Relaxed structures from a DFT study of Na on Cd's site at the coherent twin boundary on (111) in CdTe (F-43m)

They can include metastable forms and reference structures, such as a clean host or a free molecule. Learned potentials proposed many of the starting structures, and made any amorphous part.

A guest at one site (Cd119NaTe120, charge -1), relaxed in r2SCAN:
240
Lattice="13.9106 -8.0313 0 0 16.0625 0 0 0 37.8799" pbc="T T T"
Cd 6.948 -4.012 0.003
Cd 0.001 0.002 0.008
Cd 4.635 0.001 0.01
Cd 9.267 0.005 0.003
Cd 2.318 4.014 0.009
Cd 11.599 4.019 0.003
Cd -0.001 8.024 0.003
Cd 4.637 8.025 0.003
Cd 9.279 8.037 0.004
Te 6.942 -4.006 2.833
Te 11.566 -4 2.794
Te 0.013 0.009 2.83
Te 4.624 0.008 2.831
Te 9.259 0.008 2.833
Te 2.318 4.002 2.83
Te 6.982 4.032 2.794
Te 11.605 4.025 2.833
Te 0.001 8.016 2.833
Te 4.636 8.016 2.833
Te 9.288 8.039 2.833
Te 2.318 12.017 2.794
Cd 9.266 -5.341 3.779
Cd 13.873 -5.332 3.79
Cd 6.934 -1.325 3.8
Cd 11.578 -1.337 3.779
Cd 4.674 2.7 3.788
Cd 9.281 2.69 3.779
Cd 2.319 6.669 3.799
Cd 6.969 6.695 3.779
Cd 11.614 6.706 3.799
Cd 0.006 10.697 3.779
Cd 4.63 10.697 3.78
Cd 2.318 14.682 3.788
Te 13.834 -5.309 6.576
Te 6.936 -1.327 6.633
Te 11.563 -1.318 6.612
Te 4.718 2.723 6.574
Te 9.307 2.693 6.612
Te 2.319 6.669 6.632
Te 6.986 6.713 6.612
Te 11.614 6.704 6.632
Te -0.001 10.673 6.612
Te 4.641 10.673 6.612
Te 9.242 10.724 6.612
Te 2.319 14.633 6.574
Cd 11.585 -6.649 7.537
Cd 13.87 -2.693 7.538
Cd 6.964 1.382 7.538
Cd 4.679 5.339 7.538
Cd 0.035 13.357 7.539
Cd 4.604 13.358 7.538
Cd 9.254 -2.665 7.558
Na 2.322 1.338 7.604
Cd 11.594 1.339 7.572
Cd 9.296 5.366 7.557
Cd 2.32 9.346 7.558
Cd 6.956 9.37 7.573
Te 11.6 -6.682 10.403
Te 9.27 -2.675 10.411
Te 13.905 -2.69 10.404
Te 6.949 1.35 10.404
Te 11.593 1.338 10.421
Te 4.644 5.342 10.404
Te 9.279 5.356 10.411
Te 2.319 9.364 10.411
Te 6.956 9.369 10.421
Te 0.014 13.385 10.404
Te 4.624 13.385 10.403
Te 2.319 1.338 10.557
Cd 9.285 -5.357 11.345
Cd 6.942 -1.331 11.328
Cd 11.6 -1.347 11.345
Cd 9.264 2.675 11.345
Cd 2.319 6.676 11.328
Cd 6.949 6.684 11.345
Cd 11.607 6.701 11.327
Cd 0.004 10.717 11.345
Cd 4.634 10.718 11.344
Cd 2.319 -1.322 11.395
Cd 0.016 2.668 11.395
Cd 4.623 2.668 11.396
Te 9.27 -5.349 14.197
Te 13.89 -5.342 14.245
Te 6.95 -1.335 14.185
Te 11.586 -1.338 14.197
Te 4.66 2.689 14.246
Te 9.28 2.683 14.197
Te 2.319 6.684 14.185
Te 6.964 6.693 14.197
Te 11.6 6.696 14.185
Te 0.004 10.701 14.197
Te 4.635 10.701 14.197
Te 2.319 14.698 14.245
Cd 6.949 -4.01 15.127
Cd 0.005 0.002 15.142
Cd 4.634 0.001 15.142
Cd 9.266 0.003 15.127
Cd 2.319 4.011 15.142
Cd 11.601 4.021 15.127
Cd 0.003 8.021 15.127
Cd 4.636 8.022 15.127
Cd 9.284 8.034 15.127
Cd 11.574 -4.005 15.161
Cd 6.975 4.026 15.161
Cd 2.319 12.025 15.16
Te 6.952 -4.015 17.979
Te 11.582 -4.011 18.005
Te 4.639 -0.002 17.994
Te 9.271 0.002 17.979
Te 2.319 4.018 17.994
Te 6.966 4.021 18.005
Te 11.596 4.016 17.979
Te 0 8.027 17.979
Te 4.638 8.027 17.979
Te 9.277 8.033 17.979
Te 13.909 8.029 17.994
Te 2.319 12.034 18.005
Cd 11.591 -6.693 18.928
Cd 9.262 -2.671 18.931
Cd 2.319 1.338 18.926
Cd 6.957 1.339 18.928
Cd 11.592 1.338 18.917
Cd -0.001 5.354 18.928
Cd 4.638 5.354 18.928
Cd 9.286 5.361 18.931
Cd 2.319 9.355 18.931
Cd 6.956 9.369 18.916
Cd 0 13.383 18.928
Cd 4.637 13.383 18.928
Te 11.591 -6.693 21.774
Te 4.637 -2.679 21.773
Te 9.269 -2.675 21.775
Te 2.318 1.338 21.772
Te 6.957 1.339 21.774
Te 11.592 1.338 21.764
Te -0.001 5.355 21.774
Te 4.638 5.355 21.774
Te 9.278 5.357 21.775
Te 2.318 9.364 21.775
Te 6.955 9.37 21.764
Te -0.001 13.384 21.774
Cd 9.271 -5.354 22.712
Cd 2.318 -1.339 22.713
Cd 6.952 -1.337 22.719
Cd 11.59 -1.337 22.712
Cd -0.001 2.677 22.713
Cd 4.637 2.677 22.713
Cd 9.276 2.677 22.712
Cd 2.318 6.689 22.719
Cd 6.957 6.694 22.712
Cd 11.595 6.694 22.719
Cd -0.001 10.706 22.712
Cd 4.637 10.706 22.712
Te 9.273 -5.354 25.553
Te 13.909 -5.354 25.554
Te 6.954 -1.338 25.559
Te 11.591 -1.338 25.554
Te 4.637 2.678 25.554
Te 9.274 2.677 25.554
Te 2.318 6.692 25.559
Te 6.955 6.693 25.553
Te 11.592 6.693 25.559
Te 0 10.707 25.553
Te 4.636 10.707 25.553
Te 2.318 14.723 25.554
Cd 11.591 -4.015 26.506
Cd 0.001 0.001 26.505
Cd 4.634 0.001 26.505
Cd 9.274 0.001 26.506
Cd 13.908 0 26.506
Cd 2.318 4.014 26.505
Cd 6.956 4.016 26.506
Cd 11.592 4.014 26.506
Cd 4.638 8.031 26.506
Cd 9.272 8.032 26.506
Cd 2.318 12.046 26.506
Cd 6.954 12.045 26.506
Te 11.591 -4.015 29.349
Te 0.001 0.001 29.347
Te 4.635 0.001 29.347
Te 9.274 0.001 29.348
Te 13.909 0 29.348
Te 2.318 4.013 29.347
Te 6.956 4.016 29.349
Te 11.592 4.014 29.348
Te 4.637 8.031 29.348
Te 9.273 8.032 29.348
Te 2.318 12.046 29.349
Te 6.955 12.046 29.348
Cd 9.273 -5.354 30.302
Cd 2.318 -1.339 30.3
Cd 6.954 -1.338 30.293
Cd 11.592 -1.338 30.302
Cd -0.001 2.677 30.3
Cd 4.637 2.677 30.3
Cd 9.274 2.677 30.302
Cd 2.318 6.691 30.293
Cd 6.955 6.693 30.302
Cd 11.593 6.693 30.293
Cd -0.001 10.708 30.302
Cd 4.637 10.708 30.302
Te 9.272 -5.354 33.135
Te 2.318 -1.338 33.133
Te 6.951 -1.336 33.126
Te 11.591 -1.337 33.135
Te 0 2.677 33.133
Te 4.636 2.677 33.133
Te 9.275 2.677 33.135
Te 2.318 6.689 33.126
Te 6.956 6.695 33.135
Te 11.596 6.695 33.125
Te -0.001 10.707 33.135
Te 4.638 10.707 33.135
Cd 11.592 -6.693 34.086
Cd 4.637 -2.676 34.087
Cd 9.268 -2.673 34.081
Cd 2.318 1.339 34.092
Cd 6.955 1.338 34.087
Cd 11.592 1.339 34.097
Cd 0.001 5.355 34.087
Cd 4.636 5.355 34.087
Cd 9.279 5.358 34.081
Cd 2.318 9.364 34.081
Cd 6.955 9.37 34.096
Cd 0 13.386 34.087
Te 11.595 -6.691 36.915
Te 4.634 -2.674 36.916
Te 9.259 -2.668 36.911
Te 2.318 1.339 36.92
Te 6.952 1.34 36.916
Te 11.592 1.339 36.929
Te 0.001 5.352 36.916
Te 4.636 5.352 36.916
Te 9.289 5.364 36.91
Te 2.318 9.353 36.91
Te 6.955 9.37 36.928
Te 0.002 13.388 36.916
Cd 11.579 -4.007 37.852
Cd 6.969 4.024 37.852
Cd 2.318 12.032 37.852

A guest at one site (Cd119NaTe120, charge -1), relaxed in r2SCAN:
240
Lattice="13.9106 -8.0313 0 0 16.0625 0 0 0 37.8799" pbc="T T T"
Cd 0 -0.001 -0.003
Cd 4.637 0.002 0.001
Cd 9.274 -0.001 -0.003
Cd 2.322 4.013 0.001
Cd 6.953 4.013 0.001
Cd 4.637 8.03 -0.003
Te 11.587 -4.01 2.82
Te 0.003 0.001 2.827
Te 4.637 0.007 2.83
Te 9.271 0.001 2.827
Te 13.903 0.001 2.821
Te 2.325 4.012 2.83
Te 6.949 4.012 2.83
Te 11.597 4.021 2.821
Te 4.637 8.028 2.827
Te 9.281 8.033 2.821
Te 2.321 12.04 2.821
Te 6.953 12.04 2.82
Cd 9.274 -5.354 3.78
Cd 13.907 -5.347 3.774
Cd 6.951 -1.346 3.775
Cd 11.588 -1.336 3.789
Cd 4.637 2.677 3.831
Cd 9.278 2.684 3.775
Cd 2.31 6.692 3.775
Cd 6.964 6.692 3.774
Cd 11.596 6.695 3.789
Cd 0 10.708 3.781
Cd 4.637 10.703 3.789
Cd 2.323 14.717 3.775
Te 9.274 -5.354 6.608
Te 13.9 -5.345 6.598
Te 6.953 -1.352 6.598
Te 11.589 -1.337 6.618
Te 4.637 2.678 6.648
Te 9.284 2.686 6.598
Te 2.305 6.698 6.598
Te 6.968 6.698 6.598
Te 11.594 6.694 6.618
Te 0 10.708 6.609
Te 4.637 10.706 6.618
Te 2.321 14.711 6.598
Cd 11.595 -6.688 7.572
Cd 4.637 -2.677 7.583
Cd 9.268 -2.678 7.573
Cd 2.29 1.323 7.581
Cd 6.983 1.322 7.58
Cd 11.59 1.344 7.573
Cd -0.001 5.354 7.584
Cd 4.637 5.388 7.581
Cd 9.274 5.354 7.584
Cd 2.315 9.366 7.573
Cd 6.959 9.366 7.573
Cd 0.005 13.385 7.572
Te 4.636 -2.658 10.42
Te 9.3 -2.7 10.41
Te 2.225 1.286 10.371
Te 7.048 1.285 10.37
Te 11.624 1.327 10.41
Te 0.015 5.346 10.421
Te 9.258 5.346 10.421
Te 13.883 5.332 10.41
Te 4.636 5.459 10.371
Te 2.312 9.404 10.41
Te 6.96 9.405 10.41
Te 11.559 9.358 10.41
Cd 13.899 -5.388 11.333
Cd 6.991 -1.33 11.333
Cd 11.609 -1.348 11.347
Cd 9.283 2.643 11.333
Cd 2.344 6.719 11.334
Cd 6.929 6.72 11.332
Cd 11.574 6.683 11.348
Cd 4.636 10.73 11.347
Cd 2.281 14.732 11.332
Cd 9.274 -5.355 11.37
Na 4.637 2.675 11.356
Cd 0 10.708 11.37
Te 9.274 -5.354 14.211
Te 2.331 -1.337 14.191
Te 6.942 -1.337 14.191
Te 11.586 -1.334 14.195
Te 0.006 2.688 14.191
Te 9.266 2.688 14.191
Te 2.312 6.682 14.192
Te 6.96 6.682 14.191
Te 11.597 6.696 14.195
Te 0 10.709 14.211
Te 4.636 10.703 14.195
Te 4.637 2.678 14.315
Cd 6.95 -4.006 15.13
Cd 11.602 -4.015 15.13
Cd 0.015 0.009 15.117
Cd 9.258 0.01 15.117
Cd 11.581 4.016 15.13
Cd 0.005 8.023 15.13
Cd 4.637 8.014 15.117
Cd 9.268 8.023 15.13
Cd 2.323 12.057 15.13
Cd 4.637 0.026 15.174
Cd 2.339 4.003 15.173
Cd 6.934 4.005 15.175
Te 11.588 -4.01 17.983
Te 0.005 0.003 17.974
Te 4.636 -0.023 18.025
Te 9.268 0.003 17.974
Te 13.904 0.001 17.983
Te 2.298 4.027 18.024
Te 6.975 4.027 18.026
Te 11.595 4.021 17.983
Te 4.636 8.025 17.974
Te 9.28 8.032 17.983
Te 2.321 12.041 17.983
Te 6.952 12.041 17.983
Cd 11.599 -6.69 18.914
Cd 9.267 -2.672 18.914
Cd 13.894 -2.668 18.944
Cd 2.322 1.341 18.926
Cd 6.951 1.34 18.925
Cd 11.584 1.342 18.914
Cd 4.636 5.35 18.925
Cd 9.289 5.364 18.944
Cd 2.319 9.362 18.914
Cd 6.954 9.362 18.914
Cd 0.006 13.39 18.914
Cd 4.636 13.367 18.944
Te 11.594 -6.691 21.765
Te 9.27 -2.676 21.765
Te 13.901 -2.672 21.789
Te 2.316 1.338 21.778
Te 6.957 1.338 21.777
Te 11.589 1.341 21.766
Te 4.636 5.357 21.777
Te 9.282 5.36 21.789
Te 2.317 9.367 21.765
Te 6.955 9.367 21.765
Te 0.003 13.387 21.765
Te 4.637 13.375 21.789
Cd 9.273 -5.354 22.703
Cd 2.318 -1.339 22.713
Cd 6.955 -1.339 22.713
Cd 11.581 -1.332 22.716
Cd -0.001 2.678 22.714
Cd 4.636 2.677 22.71
Cd 9.274 2.678 22.713
Cd 2.317 6.693 22.713
Cd 6.955 6.693 22.713
Cd 11.603 6.699 22.716
Cd -0.001 10.709 22.703
Cd 4.636 10.696 22.716
Te 9.274 -5.354 25.55
Te 2.318 -1.339 25.559
Te 6.956 -1.34 25.559
Te 11.588 -1.336 25.56
Te -0.001 2.677 25.559
Te 4.637 2.677 25.557
Te 9.275 2.677 25.559
Te 2.318 6.694 25.559
Te 6.956 6.694 25.559
Te 11.596 6.695 25.56
Te 0 10.708 25.55
Te 4.637 10.704 25.56
Cd 11.59 -4.015 26.503
Cd 0.002 0.001 26.509
Cd 4.637 0 26.503
Cd 9.271 0.001 26.509
Cd 13.909 0.002 26.503
Cd 2.318 4.016 26.503
Cd 6.955 4.016 26.503
Cd 11.594 4.016 26.503
Cd 4.637 8.028 26.509
Cd 9.275 8.033 26.502
Cd 2.318 12.045 26.503
Cd 6.956 12.045 26.502
Te 6.956 -4.017 29.35
Te 11.592 -4.016 29.35
Te 4.637 0 29.35
Te 11.593 4.015 29.35
Te 0 8.032 29.35
Te 9.275 8.031 29.35
Te 2.319 12.046 29.35
Te 0.001 0 29.354
Te 9.274 0 29.354
Te 2.319 4.015 29.35
Te 6.955 4.015 29.35
Te 4.637 8.03 29.354
Cd 9.274 -5.355 30.299
Cd 2.32 -1.34 30.298
Cd 6.955 -1.34 30.298
Cd 11.593 -1.339 30.298
Cd 0 2.678 30.298
Cd 4.637 2.677 30.299
Cd 9.274 2.678 30.298
Cd 2.317 6.691 30.298
Cd 6.957 6.692 30.298
Cd 11.592 6.692 30.298
Cd 0.001 10.708 30.299
Cd 4.637 10.708 30.298
Te 9.275 -5.354 33.135
Te 2.32 -1.338 33.135
Te 6.955 -1.339 33.135
Te 11.594 -1.339 33.135
Te 0.002 2.677 33.134
Te 4.638 2.677 33.136
Te 9.274 2.677 33.135
Te 2.319 6.691 33.135
Te 6.956 6.692 33.135
Te 11.592 6.692 33.135
Te 0.001 10.708 33.135
Te 4.638 10.709 33.135
Cd 11.594 -6.693 34.084
Cd 4.638 -2.677 34.088
Cd 9.274 -2.677 34.084
Cd 2.319 1.338 34.087
Cd 6.956 1.338 34.087
Cd 11.592 1.338 34.085
Cd 0.002 5.353 34.088
Cd 4.638 5.354 34.087
Cd 9.274 5.353 34.088
Cd 2.32 9.368 34.084
Cd 6.956 9.369 34.085
Cd 0.002 13.386 34.085
Te 11.595 -6.692 36.918
Te 4.637 -2.675 36.921
Te 9.272 -2.677 36.918
Te 2.319 1.338 36.921
Te 6.956 1.338 36.921
Te 11.59 1.339 36.918
Te 0.003 5.352 36.922
Te 4.637 5.353 36.921
Te 9.272 5.352 36.922
Te 2.319 9.366 36.918
Te 6.956 9.366 36.918
Te 0.003 13.386 36.918
Cd 11.591 -4.014 37.871
Cd 13.908 0 37.871
Cd 11.594 4.018 37.871
Cd 9.278 8.031 37.871
Cd 2.32 12.043 37.871
Cd 6.954 12.043 37.871

A guest at one site (Cd119NaTe120, charge -1), relaxed in r2SCAN:
240
Lattice="13.9106 -8.0313 0 0 16.0625 0 0 0 37.8799" pbc="T T T"
Cd 0.022 0.011 0.01
Cd 4.637 -0.046 0.001
Cd 9.253 0.011 0.011
Cd 2.279 4.037 0.002
Cd 6.995 4.037 0.001
Cd 4.637 8.006 0.01
Te 11.561 -4.001 2.827
Te 4.636 -0.095 2.788
Te 0.017 0.009 2.843
Te 9.256 0.009 2.843
Te 13.881 0.018 2.827
Te 11.623 4.03 2.827
Te 2.236 4.062 2.788
Te 7.037 4.062 2.788
Te 4.636 8.01 2.843
Te 9.302 8.05 2.827
Te 2.316 12.012 2.827
Te 6.957 12.012 2.827
Cd 13.902 -5.316 3.747
Cd 6.924 -1.365 3.747
Cd 9.281 2.716 3.747
Cd 2.28 6.679 3.747
Cd 6.992 6.679 3.747
Cd 2.348 14.697 3.747
Cd 9.273 -5.355 3.78
Cd 11.571 -1.328 3.771
Na 4.637 2.676 3.797
Cd 11.612 6.704 3.77
Cd 0 10.707 3.78
Cd 4.636 10.684 3.77
Te 9.273 -5.354 6.623
Te 2.314 -1.327 6.608
Te 6.958 -1.327 6.608
Te 11.596 -1.341 6.618
Te 0.007 2.668 6.608
Te 9.265 2.668 6.608
Te 2.33 6.69 6.608
Te 6.943 6.69 6.608
Te 11.587 6.69 6.618
Te -0.001 10.708 6.623
Te 4.636 10.713 6.618
Te 4.636 2.677 6.747
Cd 4.636 -2.659 7.543
Cd 0.015 5.345 7.543
Cd 9.258 5.345 7.543
Cd 0.008 13.393 7.55
Cd 11.602 -6.689 7.55
Cd 9.264 -2.67 7.55
Cd 2.336 1.349 7.6
Cd 6.936 1.349 7.6
Cd 11.58 1.343 7.55
Cd 4.636 5.333 7.601
Cd 2.32 9.358 7.55
Cd 6.953 9.358 7.55
Te 11.59 -6.693 10.409
Te 4.636 -2.675 10.407
Te 9.274 -2.678 10.409
Te 11.593 1.339 10.409
Te 0.001 5.354 10.407
Te 9.271 5.354 10.407
Te 2.317 9.371 10.409
Te 6.955 9.371 10.409
Te -0.001 13.385 10.409
Te 2.3 1.329 10.455
Te 6.973 1.329 10.455
Te 4.636 5.375 10.455
Cd 9.273 -5.354 11.344
Cd 11.594 -1.34 11.343
Cd 4.636 2.677 11.331
Cd 11.589 6.692 11.343
Cd -0.001 10.709 11.344
Cd 4.636 10.712 11.343
Cd 13.899 -5.348 11.365
Cd 6.955 -1.35 11.365
Cd 9.284 2.683 11.365
Cd 2.308 6.7 11.365
Cd 6.965 6.7 11.365
Cd 2.317 14.712 11.365
Te 9.274 -5.353 14.195
Te 13.905 -5.349 14.211
Te 6.954 -1.345 14.211
Te 11.59 -1.336 14.194
Te 4.637 2.678 14.193
Te 9.279 2.683 14.211
Te 2.312 6.696 14.211
Te 6.962 6.696 14.211
Te 11.594 6.695 14.194
Te 0 10.709 14.195
Te 4.637 10.707 14.194
Te 2.32 14.718 14.211
Cd 11.586 -4.01 15.142
Cd 0.001 0.001 15.137
Cd 4.637 0.006 15.139
Cd 9.273 0.001 15.137
Cd 13.903 0.004 15.142
Cd 2.323 4.014 15.139
Cd 6.951 4.014 15.139
Cd 11.598 4.021 15.142
Cd 4.637 8.031 15.137
Cd 9.281 8.035 15.142
Cd 2.319 12.04 15.142
Cd 6.954 12.04 15.142
Te 11.59 -4.013 17.987
Te 0.001 0.001 17.984
Te 4.637 0.001 17.985
Te 9.274 0.001 17.984
Te 13.908 0.002 17.987
Te 2.319 4.016 17.985
Te 6.955 4.016 17.985
Te 11.595 4.018 17.987
Te 4.637 8.032 17.984
Te 9.277 8.034 17.987
Te 2.319 12.045 17.987
Te 6.956 12.045 17.987
Cd 11.595 -6.691 18.929
Cd 4.637 -2.676 18.925
Cd 9.272 -2.675 18.929
Cd 2.319 1.339 18.928
Cd 6.956 1.339 18.928
Cd 11.59 1.341 18.929
Cd 0 5.355 18.925
Cd 4.637 5.355 18.928
Cd 9.274 5.355 18.925
Cd 2.319 9.368 18.929
Cd 6.955 9.368 18.929
Cd 0.002 13.388 18.929
Te 11.593 -6.692 21.77
Te 4.637 -2.677 21.767
Te 9.274 -2.676 21.77
Te 2.319 1.339 21.769
Te 6.956 1.339 21.769
Te 11.592 1.339 21.77
Te 0 5.355 21.767
Te 4.638 5.355 21.769
Te 9.275 5.355 21.767
Te 2.319 9.37 21.77
Te 6.956 9.37 21.77
Te 0.001 13.387 21.77
Cd 9.274 -5.354 22.716
Cd 2.32 -1.338 22.715
Cd 6.955 -1.338 22.715
Cd 11.593 -1.338 22.716
Cd 0.001 2.679 22.715
Cd 4.637 2.678 22.714
Cd 9.274 2.679 22.715
Cd 2.318 6.692 22.715
Cd 6.957 6.692 22.715
Cd 11.592 6.693 22.716
Cd 0.001 10.709 22.716
Cd 4.637 10.71 22.716
Te 9.274 -5.354 25.553
Te 2.321 -1.34 25.552
Te 6.955 -1.34 25.552
Te 11.594 -1.339 25.553
Te 0 2.679 25.552
Te 4.638 2.677 25.552
Te 9.275 2.679 25.552
Te 2.317 6.692 25.552
Te 6.958 6.692 25.552
Te 11.592 6.693 25.553
Te 0.001 10.709 25.553
Te 4.638 10.709 25.553
Cd 6.957 -4.016 26.51
Cd 11.592 -4.016 26.511
Cd 0.002 0.001 26.502
Cd 4.638 0.001 26.509
Cd 9.273 0.001 26.502
Cd 2.32 4.016 26.509
Cd 6.955 4.015 26.509
Cd 11.594 4.016 26.511
Cd 0 8.033 26.51
Cd 4.638 8.03 26.502
Cd 9.275 8.032 26.51
Cd 2.318 12.046 26.51
Te 6.957 -4.017 29.349
Te 11.592 -4.016 29.349
Te 0.005 0.002 29.339
Te 4.638 0 29.346
Te 9.271 0.002 29.339
Te 2.32 4.015 29.346
Te 6.956 4.015 29.346
Te 11.595 4.015 29.349
Te 0 8.032 29.349
Te 4.638 8.026 29.339
Te 9.276 8.032 29.349
Te 2.319 12.045 29.349
Cd 9.275 -5.355 30.31
Cd 2.319 -1.338 30.302
Cd 6.956 -1.338 30.301
Cd 11.587 -1.335 30.296
Cd 0.002 2.676 30.301
Cd 4.638 2.677 30.307
Cd 9.274 2.676 30.301
Cd 2.32 6.692 30.301
Cd 6.956 6.692 30.301
Cd 11.599 6.696 30.296
Cd 0.001 10.708 30.31
Cd 4.638 10.701 30.296
Te 9.274 -5.355 33.142
Te 2.322 -1.337 33.13
Te 6.954 -1.337 33.13
Te 11.577 -1.33 33.124
Te 0.004 2.677 33.13
Te 4.638 2.676 33.134
Te 9.271 2.677 33.13
Te 2.32 6.688 33.13
Te 6.955 6.688 33.13
Te 11.609 6.701 33.124
Te 0.001 10.707 33.142
Te 4.637 10.689 33.124
Cd 11.599 -6.688 34.097
Cd 9.267 -2.676 34.097
Cd 13.897 -2.67 34.064
Cd 2.321 1.339 34.103
Cd 6.954 1.339 34.103
Cd 11.587 1.343 34.097
Cd 4.638 5.351 34.103
Cd 9.289 5.362 34.064
Cd 2.317 9.361 34.097
Cd 6.958 9.361 34.097
Cd 0.008 13.387 34.097
Cd 4.638 13.368 34.064
Te 11.606 -6.686 36.926
Te 9.261 -2.67 36.926
Te 13.883 -2.662 36.886
Te 2.332 1.345 36.924
Te 6.942 1.345 36.924
Te 11.579 1.345 36.926
Te 4.637 5.338 36.924
Te 9.302 5.369 36.886
Te 2.319 9.353 36.926
Te 6.955 9.353 36.926
Te 0.013 13.393 36.926
Te 4.637 13.352 36.886
Cd 11.585 -4.005 37.874
Cd 13.897 0 37.874
Cd 11.6 4.026 37.874
Cd 9.288 8.031 37.874
Cd 2.325 12.034 37.874
Cd 6.949 12.034 37.874
